Relaxed surfaces of Mo4S35 (P-1)

Miller indices refer to the conventional cell with roughly a = 6.3 Å, b = 6.4 Å, c = 52.2 Å, alpha = 79.0°, beta = 79.8°, gamma = 119.0°. A slab's termination, or an adsorbate's site, needn't be the most stable one. Unless it was free, the lattice is the bulk crystal's, which may come from another functional.

A (001) slab (8 Mo and 70 S atoms), relaxed in r2SCAN+D4:
78
Lattice="6.3325 0 0 -3.0853 5.584 0 0 0 60.0618" pbc="T T F"
S 0.836 2.318 7.29
S 3.999 2.319 7.295
S -0.708 5.109 7.291
S 2.452 5.107 7.294
Mo 0.801 0.46 8.834
Mo 3.966 0.462 8.842
Mo -0.737 3.254 8.838
Mo 2.424 3.252 8.844
S 0.832 2.307 10.382
S 4.007 2.321 10.386
S -0.715 5.111 10.387
S 2.456 5.114 10.387
S 1.032 4.198 13.342
S 3.183 1.804 13.654
S 2.989 3.849 13.904
S 0.143 1.366 14.607
S -0.083 3.399 14.883
S 2.092 1.038 15.228
S 4.883 0.001 17.251
S 3.984 3.231 17.625
S -2.587 5.268 17.872
S 0.923 2.766 18.556
S 0.684 4.803 18.802
S 2.872 2.45 19.177
S -0.674 1.412 21.191
S -1.572 4.642 21.565
S 1.274 1.094 21.814
S 1.698 4.176 22.493
S 4.544 0.628 22.742
S 3.645 3.859 23.115
S 0.1 2.822 25.13
S 2.287 0.468 25.504
S 2.048 2.505 25.753
S 5.557 0.003 26.431
S -1.015 2.039 26.68
S -1.913 5.269 27.054
S 0.874 4.233 29.069
S 3.06 1.879 29.443
S 2.821 3.915 29.692
S -0.002 1.413 30.37
S -0.241 3.45 30.619
S 1.945 1.096 30.993
S 4.732 0.059 33.007
S 3.834 3.29 33.382
S -2.738 5.326 33.63
S 0.771 2.824 34.309
S 0.532 4.86 34.558
S 2.719 2.507 34.932
S 5.506 1.47 36.946
S -1.725 4.7 37.32
S 1.121 1.152 37.569
S 1.545 4.234 38.248
S 4.391 0.686 38.497
S 3.493 3.917 38.87
S -0.053 2.879 40.885
S 2.135 0.526 41.259
S 1.896 2.563 41.506
S 5.406 0.06 42.19
S 5.167 2.097 42.437
S -2.064 5.328 42.811
S 0.727 4.29 44.834
S 2.902 1.929 45.179
S 2.676 3.963 45.454
S -0.17 1.48 46.157
S -0.364 3.524 46.408
S 1.787 1.13 46.72
S 0.363 0.214 49.675
S 3.534 0.218 49.675
S -1.188 3.007 49.676
S 1.987 3.022 49.68
Mo 0.395 2.076 51.218
Mo 3.556 2.075 51.224
Mo -1.147 4.866 51.22
Mo 2.018 4.869 51.228
S 0.367 0.222 52.768
S 3.527 0.219 52.771
S -1.18 3.01 52.766
S 1.983 3.011 52.772

A (013) slab (24 Mo and 210 S atoms), relaxed in r2SCAN+D4 with the first 111 atoms held:
234
Lattice="6.3325 0 0 6.7606 48.6117 0 0 0 33.4444" pbc="T T F"
S 4.369 19.894 12.78
Mo 2.69 3.231 12.874
Mo 5.855 3.223 12.876
S 9.462 47.161 12.886
S 12.622 47.158 12.884
S 8.256 27.399 13.15
S 7.583 36.581 13.101
S 7.432 20.823 13.241
S 1.773 11.643 13.291
S 5.635 37.204 13.414
S 6.308 28.023 13.464
S 6.157 12.266 13.605
S 5.484 21.448 13.555
S 1.118 1.688 13.821
S 4.278 1.685 13.819
S 1.114 4.781 13.798
S 4.285 4.782 13.801
Mo 7.885 45.623 13.829
Mo 11.05 45.615 13.831
S 9.371 28.953 13.925
S 2.887 13.198 14.065
S 5.296 31.716 14.07
S 5.143 15.962 14.211
S 9.176 39.232 14.441
S 8.358 32.646 14.532
S 9.03 23.467 14.581
S 2.539 7.741 14.698
S 8.205 16.892 14.672
S 6.41 33.271 14.846
S 7.227 39.854 14.765
S 7.082 24.092 14.895
S 6.914 8.305 15.045
S 6.258 17.516 14.986
S 10.267 40.811 15.199
S 3.812 25.022 15.356
S 3.654 9.286 15.489
S 6.069 27.785 15.502
S 5.919 12.029 15.643
Mo 1.147 3.248 15.668
Mo 4.308 3.242 15.666
S 7.916 44.085 15.684
S 11.091 44.081 15.698
S 7.92 47.177 15.679
S 11.083 47.171 15.68
S 9.956 35.29 15.873
S 3.471 19.536 16.013
S 9.132 28.715 15.962
S 2.648 12.963 16.103
S 8.007 35.913 16.186
S 7.855 20.161 16.327
S 7.184 29.34 16.277
S 7.032 13.586 16.416
S 2.735 1.699 16.611
S 5.904 1.705 16.61
S 2.739 4.791 16.605
S 5.897 4.795 16.591
S 11.068 36.847 16.647
Mo 6.347 45.634 16.623
Mo 9.508 45.628 16.621
S 4.586 21.09 16.788
S 7.001 39.589 16.8
S 6.843 23.854 16.933
S 6.72 8.065 17.091
S 10.073 40.57 17.244
S 4.397 31.36 17.303
S 4.244 15.605 17.444
S 3.573 24.784 17.394
S 3.428 9.022 17.524
S 8.782 31.984 17.617
S 8.116 41.135 17.591
S 7.958 25.408 17.708
S 1.479 9.644 17.849
S 2.297 16.23 17.758
S 5.512 32.914 18.078
S 5.359 17.159 18.219
S 7.768 35.677 18.224
S 7.616 19.923 18.364
Mo 2.77 3.253 18.46
Mo 5.937 3.261 18.458
S 6.37 44.094 18.488
S 9.54 44.095 18.491
S 9.537 47.188 18.468
S 12.709 47.19 18.47
S 5.171 27.428 18.734
S 10.83 36.61 18.685
S 4.346 20.852 18.825
S 5.02 11.672 18.875
S 9.556 28.053 19.048
S 8.882 37.233 18.998
S 8.731 21.477 19.139
S 3.072 12.295 19.189
S 1.193 1.715 19.403
S 4.365 1.718 19.405
S 1.2 4.811 19.385
S 4.362 4.81 19.382
Mo 7.965 45.644 19.415
Mo 11.132 45.653 19.413
S 6.286 28.982 19.509
S 6.134 13.228 19.649
S 8.543 31.746 19.654
S 8.39 15.991 19.795
S 6.091 39.262 20.025
S 5.273 32.676 20.116
S 5.944 23.497 20.165
S 5.786 7.77 20.282
S 5.12 16.921 20.256
S 10.474 39.884 20.349
S 9.658 33.3 20.43
S 3.997 24.122 20.479
S 3.829 8.335 20.629
S 3.172 17.546 20.57
S 4.679 27.396 7.416
Mo 2.687 3.122 7.467
Mo 5.855 3.125 7.466
S 4.564 11.62 7.575
S 9.063 27.989 7.773
S 2.614 12.208 7.928
S 1.107 4.703 8.221
S 4.271 4.7 8.218
S 5.785 28.968 8.152
S 1.104 1.578 8.287
S 4.272 1.58 8.291
S 5.665 13.202 8.3
S 5.754 39.252 8.74
S 5.611 23.457 8.874
S 5.564 7.757 8.955
S 10.123 39.802 9.094
S 3.661 24.046 9.221
S 3.607 8.302 9.35
S 6.811 40.871 9.453
S 6.716 25.028 9.62
S 6.663 9.307 9.758
S 8.891 27.777 9.822
S 2.441 12.011 9.98
Mo 1.101 3.171 10.117
Mo 4.272 3.177 10.119
S 7.889 44.062 10.136
S 11.052 44.142 10.058
S 7.885 47.112 10.111
S 11.052 47.08 10.064
S 5.628 28.74 10.199
S 6.675 35.33 10.247
S 5.506 12.987 10.348
S 6.521 19.535 10.404
S 10.015 29.351 10.559
S 11.056 35.929 10.573
S 3.559 13.595 10.704
S 4.57 20.132 10.736
S 2.681 4.742 11.013
S 5.855 4.742 11.024
S 5.851 1.646 11.067
S 2.688 1.651 11.066
S 7.784 36.86 11.056
S 9.946 39.596 11.139
Mo 9.457 45.606 11.057
Mo 12.648 45.594 11.056
S 7.631 21.076 11.194
S 3.475 23.832 11.269
S 3.447 8.033 11.393
S 6.678 40.646 11.503
S 6.542 24.799 11.665
S 7.437 31.359 11.68
S 6.485 9.014 11.794
S 7.289 15.608 11.82
S 11.054 41.179 11.883
S 4.591 25.403 12.017
S 5.491 31.976 12.031
S 4.537 9.612 12.163
S 5.342 16.222 12.171
S 8.558 32.889 12.482
S 8.409 17.138 12.625
S 10.841 35.666 12.61
S 6.299 44.064 12.915
S 9.462 44.067 12.909
S 7.182 40.826 20.826
S 7.072 25.038 20.963
S 6.915 9.306 21.087
S 9.355 27.81 21.097
Mo 1.198 3.267 21.234
Mo 4.345 3.278 21.236
S 2.871 12.052 21.237
S 7.966 47.222 21.226
S 11.136 47.227 21.225
S 7.973 44.129 21.273
S 11.132 44.131 21.261
S 6.09 28.723 21.548
S 6.988 35.283 21.564
S 5.938 12.969 21.689
S 6.837 19.535 21.703
S 4.144 29.339 21.9
S 5.039 35.889 21.913
S 3.991 13.583 22.039
S 4.887 20.139 22.056
S 2.771 1.766 22.187
S 5.937 1.79 22.223
S 5.939 4.742 22.221
S 2.767 4.808 22.155
Mo 6.382 45.694 22.17
Mo 9.553 45.699 22.171
S 8.105 36.856 22.305
S 10.263 39.573 22.386
S 7.953 21.105 22.453
S 3.796 23.857 22.526
S 3.674 8.068 22.68
S 6.991 40.538 22.863
S 6.858 24.786 23.001
S 7.9 31.346 23.022
S 6.71 9.052 23.123
S 7.746 15.59 23.159
S 11.364 41.095 23.231
S 4.908 25.391 23.325
S 5.955 31.957 23.382
S 4.752 9.641 23.453
S 5.801 16.201 23.521
S 9.024 32.92 23.757
S 2.538 17.163 23.898
S 11.197 35.667 23.959
S 9.549 47.288 24.005
S 12.714 47.286 24.002
S 4.713 19.908 24.1
S 6.382 44.164 24.066
S 9.546 44.163 24.063
S 7.92 36.65 24.354
S 7.768 20.89 24.501
S 5.969 37.24 24.7
S 5.817 21.478 24.849
Mo 7.966 45.741 24.821
Mo 11.13 45.739 24.822
S 5.798 31.731 25.429
S 5.644 15.97 25.567
S 8.852 32.71 25.807
S 2.365 16.948 25.947
S 6.904 33.304 26.163
S 6.75 17.541 26.305

A (102) slab (24 Mo and 210 S atoms), relaxed in r2SCAN+D4 with the first 125 atoms held:
234
Lattice="6.3797 0 0 -3.0791 48.8721 0 0 0 34.0663" pbc="T T F"
S 2.229 14.128 12.803
S -1.268 34.171 12.764
S 1.457 21.375 12.914
S -2.307 37.905 12.965
S 0.419 25.105 13.114
S 0.397 48.55 13.072
S -2.791 48.552 13.077
S 1.872 5.966 13.346
S 5.074 5.972 13.349
S 0.152 10.837 13.333
S 4.398 28.711 13.326
S -2.795 45.475 13.389
S 0.399 45.475 13.383
S 4.128 14.453 13.549
S 1.994 34.623 13.497
S 1.879 2.892 13.674
S 5.069 2.893 13.673
S 3.089 18.184 13.75
S -0.409 38.231 13.711
S 2.317 25.433 13.859
S -1.43 41.991 13.897
S 3.43 9.022 14.125
S 1.28 29.163 14.059
Mo -1.181 47.105 14.153
Mo 2.006 47.107 14.153
S 1.01 14.906 14.283
S -1.122 32.769 14.271
S 2.854 38.683 14.445
S 4.987 18.511 14.495
S 3.949 22.242 14.695
S 0.453 42.325 14.686
S 0.295 9.408 14.814
S 3.178 29.491 14.805
S 2.14 33.221 15.004
S 4.274 13.049 15.055
S 1.869 18.963 15.228
S -0.262 36.827 15.216
Mo 1.929 4.628 15.346
Mo 5.121 4.625 15.347
S -0.532 22.569 15.441
S -2.683 42.71 15.375
S 2.178 9.742 15.603
S -1.57 26.3 15.64
S 1.156 13.501 15.788
S 4.038 33.549 15.75
S -1.132 48.841 15.826
S 2.058 48.84 15.826
S 5.133 17.109 16.003
S 3 37.28 15.951
S 0.349 6.258 16.117
S 3.543 6.258 16.111
S 2.73 23.022 16.174
S 0.596 40.896 16.166
S -1.124 45.766 16.153
S 2.054 45.761 16.151
S 0.35 3.183 16.428
S 3.539 3.181 16.423
S 0.328 26.627 16.386
S 3.054 13.827 16.535
S -0.709 30.358 16.586
S 2.016 17.561 16.736
S -1.482 37.605 16.697
S -0.386 21.167 16.948
S -2.522 41.317 16.889
Mo -2.712 47.397 16.904
Mo 0.478 47.401 16.909
S 3.59 27.08 17.119
S 1.189 30.685 17.332
S 4.698 10.632 17.371
S 3.914 17.889 17.481
S 0.151 34.416 17.531
S -0.633 41.673 17.642
S 2.876 21.619 17.681
S 0.475 25.225 17.894
Mo 0.397 4.908 18.108
Mo 3.587 4.903 18.104
S 0.208 10.987 18.124
S -1.929 31.138 18.065
S -0.833 14.7 18.316
S 2.049 34.743 18.277
S 4.774 21.947 18.427
S 1.011 38.477 18.478
S 0.414 0.25 18.585
S 3.605 0.252 18.59
S 3.737 25.678 18.627
S 3.469 11.409 18.846
S 1.335 29.283 18.839
S 2.011 6.544 18.862
S 5.189 6.538 18.859
S -2.664 46.047 18.896
S 0.522 46.047 18.902
S -1.069 35.195 19.01
S 1.065 15.025 19.062
S 2.007 3.465 19.186
S 5.197 3.464 19.187
S 2.909 38.803 19.225
S 0.027 18.756 19.263
S -0.745 26.005 19.372
S 1.887 42.563 19.41
S 0.368 9.595 19.638
S -1.782 29.735 19.572
Mo -1.056 47.679 19.666
Mo 2.136 47.677 19.666
S 4.327 15.478 19.796
S 2.196 33.341 19.784
S 1.925 19.083 20.008
S -0.209 39.255 19.958
S 0.887 22.814 20.208
S -2.61 42.897 20.199
S 3.612 9.98 20.327
S 0.116 30.063 20.318
S -0.922 33.793 20.518
S 1.211 13.621 20.568
S -1.193 19.535 20.741
S 3.055 37.399 20.73
Mo 2.059 5.197 20.86
Mo 5.246 5.2 20.859
S 0.635 43.282 20.888
S 2.785 23.141 20.954
S 5.495 10.314 21.116
S 1.748 26.872 21.154
S 2.075 0.54 21.339
S 5.265 0.541 21.339
S 4.474 14.073 21.301
S 0.976 34.121 21.263
S 4.888 13.472 7.155
S 0.393 37.35 7.339
S 0.453 13.75 7.796
S 2.335 37.614 7.993
S -0.518 17.527 8.147
S 1.403 41.378 8.362
S 3.772 14.285 8.685
S 1.423 17.804 8.799
S -0.728 38.138 8.878
S 3.333 41.689 9.033
S 0.498 21.574 9.181
S 0.64 12.358 9.313
S 2.516 36.194 9.483
S 4.731 18.356 9.659
S 2.429 21.88 9.847
S 0.243 42.176 9.867
Mo 1.886 4.013 9.982
Mo 5.075 4.014 9.982
S 1.424 25.666 10.106
S 3.955 12.883 10.191
S 1.598 16.433 10.337
S -1.194 48.274 10.334
S 1.997 48.268 10.326
S -0.551 36.708 10.358
S 0.291 5.659 10.57
S 3.479 5.661 10.571
S 3.512 40.308 10.559
S -1.198 45.248 10.626
S 2 45.279 10.592
S -0.644 22.417 10.677
S -0.481 13.175 10.847
S 3.342 25.975 10.81
S 0.289 2.548 10.93
S 3.481 2.551 10.934
S 1.39 36.986 11.026
S 2.312 29.739 11.065
S 4.901 16.97 11.18
S 2.604 20.533 11.406
S 0.424 40.79 11.385
Mo -2.785 46.845 11.401
Mo 0.396 46.84 11.397
S 0.256 26.485 11.593
S 0.457 17.267 11.848
S 4.222 30.069 11.774
S 1.349 10.029 11.854
S 3.21 33.845 12.023
S 2.351 41.121 12.066
S -0.475 21.059 12.217
S 3.505 24.619 12.358
S 1.126 30.551 12.543
Mo 0.286 4.319 12.592
Mo 3.475 4.325 12.595
S 3.254 10.373 12.567
S 2.078 17.696 21.524
S -0.043 37.895 21.513
S 0.469 6.795 21.698
S 3.656 6.794 21.704
S -0.301 23.627 21.709
S -2.459 41.49 21.695
S -1.023 46.356 21.669
S 2.176 46.361 21.672
S 0.466 3.707 21.867
S 3.656 3.707 21.87
S 3.68 27.187 21.85
S -0.009 14.4 22.044
S 2.748 30.98 22.218
S 1.872 38.212 22.214
S -1.017 18.177 22.293
S 0.821 41.938 22.446
Mo -2.608 47.997 22.428
Mo 0.583 47.993 22.426
S 2.948 21.761 22.474
S 0.601 27.714 22.662
S 1.757 11.355 22.885
S -1.695 31.277 22.886
S 0.893 18.507 23.002
S 3.689 35.07 23.218
S 2.721 42.298 23.167
S -0.138 22.271 23.257
S 3.848 25.83 23.391
Mo 0.467 5.325 23.618
Mo 3.656 5.327 23.621
S 3.675 11.566 23.623
S 1.607 31.814 23.729
S -0.747 35.363 23.873
S 1.78 22.58 23.962
S 0.469 0.889 24.098
S 3.657 0.887 24.095
S 0.776 26.367 24.22
S -1.526 29.891 24.407
S -2.612 46.646 24.444
S 0.578 46.644 24.444
S 2.063 6.839 24.507
S 5.255 6.838 24.516
S 0.595 11.756 24.544
S 2.059 3.828 24.595
S 5.251 3.828 24.594
S 3.9 9.817 24.705
S 2.568 35.889 24.75
S 2.707 26.673 24.886
Mo -1.017 48.291 25.035
Mo 2.173 48.291 25.035
S 1.782 30.444 25.268
S -0.564 33.963 25.38
S 0.791 10.016 25.641
S 3.724 30.721 25.919
S 2.755 34.499 26.268
S 2.722 10.142 26.364
S -1.68 34.777 26.909

A (102) slab (24 Mo and 210 S atoms), relaxed in r2SCAN+D4 with the first 125 atoms held:
234
Lattice="6.3797 0 0 -3.0791 48.8721 0 0 0 34.0663" pbc="T T F"
S 2.229 14.128 12.803
S -1.268 34.171 12.764
S 1.457 21.375 12.914
S -2.307 37.905 12.965
S 0.419 25.105 13.114
S 0.397 48.55 13.072
S -2.791 48.552 13.077
S 1.872 5.966 13.346
S 5.074 5.972 13.349
S 0.152 10.837 13.333
S 4.398 28.711 13.326
S -2.795 45.475 13.389
S 0.399 45.475 13.383
S 4.128 14.453 13.549
S 1.994 34.623 13.497
S 1.879 2.892 13.674
S 5.069 2.893 13.673
S 3.089 18.184 13.75
S -0.409 38.231 13.711
S 2.317 25.433 13.859
S -1.43 41.991 13.897
S 3.43 9.022 14.125
S 1.28 29.163 14.059
Mo -1.181 47.105 14.153
Mo 2.006 47.107 14.153
S 1.01 14.906 14.283
S -1.122 32.769 14.271
S 2.854 38.683 14.445
S 4.987 18.511 14.495
S 3.949 22.242 14.695
S 0.453 42.325 14.686
S 0.295 9.408 14.814
S 3.178 29.491 14.805
S 2.14 33.221 15.004
S 4.274 13.049 15.055
S 1.869 18.963 15.228
S -0.262 36.827 15.216
Mo 1.929 4.628 15.346
Mo 5.121 4.625 15.347
S -0.532 22.569 15.441
S -2.683 42.71 15.375
S 2.178 9.742 15.603
S -1.57 26.3 15.64
S 1.156 13.501 15.788
S 4.038 33.549 15.75
S -1.132 48.841 15.826
S 2.058 48.84 15.826
S 5.133 17.109 16.003
S 3 37.28 15.951
S 0.349 6.258 16.117
S 3.543 6.258 16.111
S 2.73 23.022 16.174
S 0.596 40.896 16.166
S -1.124 45.766 16.153
S 2.054 45.761 16.151
S 0.35 3.183 16.428
S 3.539 3.181 16.423
S 0.328 26.627 16.386
S 3.054 13.827 16.535
S -0.709 30.358 16.586
S 2.016 17.561 16.736
S -1.482 37.605 16.697
S -0.386 21.167 16.948
S -2.522 41.317 16.889
Mo -2.712 47.397 16.904
Mo 0.478 47.401 16.909
S 3.59 27.08 17.119
S 1.189 30.685 17.332
S 4.698 10.632 17.371
S 3.914 17.889 17.481
S 0.151 34.416 17.531
S -0.633 41.673 17.642
S 2.876 21.619 17.681
S 0.475 25.225 17.894
Mo 0.397 4.908 18.108
Mo 3.587 4.903 18.104
S 0.208 10.987 18.124
S -1.929 31.138 18.065
S -0.833 14.7 18.316
S 2.049 34.743 18.277
S 4.774 21.947 18.427
S 1.011 38.477 18.478
S 0.414 0.25 18.585
S 3.605 0.252 18.59
S 3.737 25.678 18.627
S 3.469 11.409 18.846
S 1.335 29.283 18.839
S 2.011 6.544 18.862
S 5.189 6.538 18.859
S -2.664 46.047 18.896
S 0.522 46.047 18.902
S -1.069 35.195 19.01
S 1.065 15.025 19.062
S 2.007 3.465 19.186
S 5.197 3.464 19.187
S 2.909 38.803 19.225
S 0.027 18.756 19.263
S -0.745 26.005 19.372
S 1.887 42.563 19.41
S 0.368 9.595 19.638
S -1.782 29.735 19.572
Mo -1.056 47.679 19.666
Mo 2.136 47.677 19.666
S 4.327 15.478 19.796
S 2.196 33.341 19.784
S 1.925 19.083 20.008
S -0.209 39.255 19.958
S 0.887 22.814 20.208
S -2.61 42.897 20.199
S 3.612 9.98 20.327
S 0.116 30.063 20.318
S -0.922 33.793 20.518
S 1.211 13.621 20.568
S -1.193 19.535 20.741
S 3.055 37.399 20.73
Mo 2.059 5.197 20.86
Mo 5.246 5.2 20.859
S 0.635 43.282 20.888
S 2.785 23.141 20.954
S 5.495 10.314 21.116
S 1.748 26.872 21.154
S 2.075 0.54 21.339
S 5.265 0.541 21.339
S 4.474 14.073 21.301
S 0.976 34.121 21.263
S 4.884 13.472 7.155
S 0.386 37.344 7.339
S 0.449 13.746 7.794
S 2.329 37.607 7.99
S -0.521 17.526 8.148
S 1.397 41.372 8.359
S 3.771 14.286 8.686
S 1.421 17.802 8.798
S -0.732 38.135 8.879
S 3.328 41.684 9.027
S 0.497 21.574 9.181
S 0.636 12.355 9.31
S 2.51 36.188 9.482
S 4.73 18.356 9.66
S 2.428 21.878 9.846
S 0.239 42.172 9.865
Mo 1.886 4.023 9.988
Mo 5.075 4.024 9.988
S 1.424 25.666 10.105
S 3.953 12.883 10.191
S 1.596 16.431 10.336
S -1.194 48.266 10.326
S 1.998 48.258 10.316
S -0.555 36.706 10.36
S 0.291 5.671 10.573
S 3.479 5.673 10.573
S 3.509 40.306 10.557
S -1.198 45.25 10.616
S 2.001 45.278 10.583
S -0.643 22.418 10.677
S -0.483 13.172 10.845
S 3.342 25.974 10.81
S 0.29 2.554 10.925
S 3.481 2.558 10.93
S 1.386 36.983 11.026
S 2.313 29.739 11.064
S 4.899 16.97 11.181
S 2.602 20.531 11.405
S 0.421 40.789 11.385
Mo -2.784 46.844 11.398
Mo 0.397 46.837 11.393
S 0.257 26.486 11.593
S 0.456 17.266 11.848
S 4.222 30.069 11.774
S 1.349 10.029 11.854
S 3.21 33.845 12.023
S 2.348 41.12 12.063
S -0.476 21.061 12.217
S 3.505 24.618 12.358
S 1.127 30.551 12.543
Mo 0.286 4.321 12.593
Mo 3.475 4.327 12.596
S 3.254 10.373 12.566
S 2.077 17.695 21.524
S -0.043 37.895 21.513
S 0.47 6.801 21.684
S 3.655 6.801 21.692
S -0.301 23.628 21.709
S -2.46 41.49 21.694
S -1.024 46.352 21.666
S 2.176 46.357 21.668
S 3.68 27.186 21.85
S 0.466 3.716 21.879
S 3.656 3.717 21.885
S -0.009 14.401 22.043
S 2.749 30.981 22.219
S 1.872 38.212 22.214
S -1.018 18.177 22.293
S 0.82 41.938 22.446
Mo -2.608 47.992 22.425
Mo 0.583 47.988 22.423
S 2.948 21.761 22.474
S 0.602 27.715 22.662
S 1.756 11.353 22.881
S -1.694 31.277 22.886
S 0.892 18.507 23.002
S 3.692 35.072 23.219
S 2.72 42.297 23.167
S -0.138 22.272 23.257
S 3.847 25.828 23.39
Mo 0.466 5.35 23.623
Mo 3.658 5.354 23.628
S 3.672 11.583 23.618
S 1.609 31.816 23.731
S -0.744 35.362 23.872
S 1.78 22.581 23.962
S 0.468 0.881 24.099
S 3.657 0.878 24.095
S 0.776 26.369 24.221
S -1.526 29.89 24.406
S -2.613 46.632 24.44
S 0.578 46.63 24.441
S 2.061 6.871 24.505
S 5.257 6.879 24.501
S 0.588 11.79 24.528
S 2.059 3.873 24.623
S 5.253 3.871 24.62
S 3.893 9.861 24.741
S 2.573 35.893 24.752
S 2.707 26.673 24.886
Mo -1.017 48.279 25.028
Mo 2.173 48.279 25.028
S 1.784 30.446 25.269
S -0.562 33.961 25.379
S 0.785 10.078 25.668
S 3.726 30.721 25.919
S 2.76 34.502 26.27
S 2.713 10.224 26.392
S -1.675 34.778 26.909
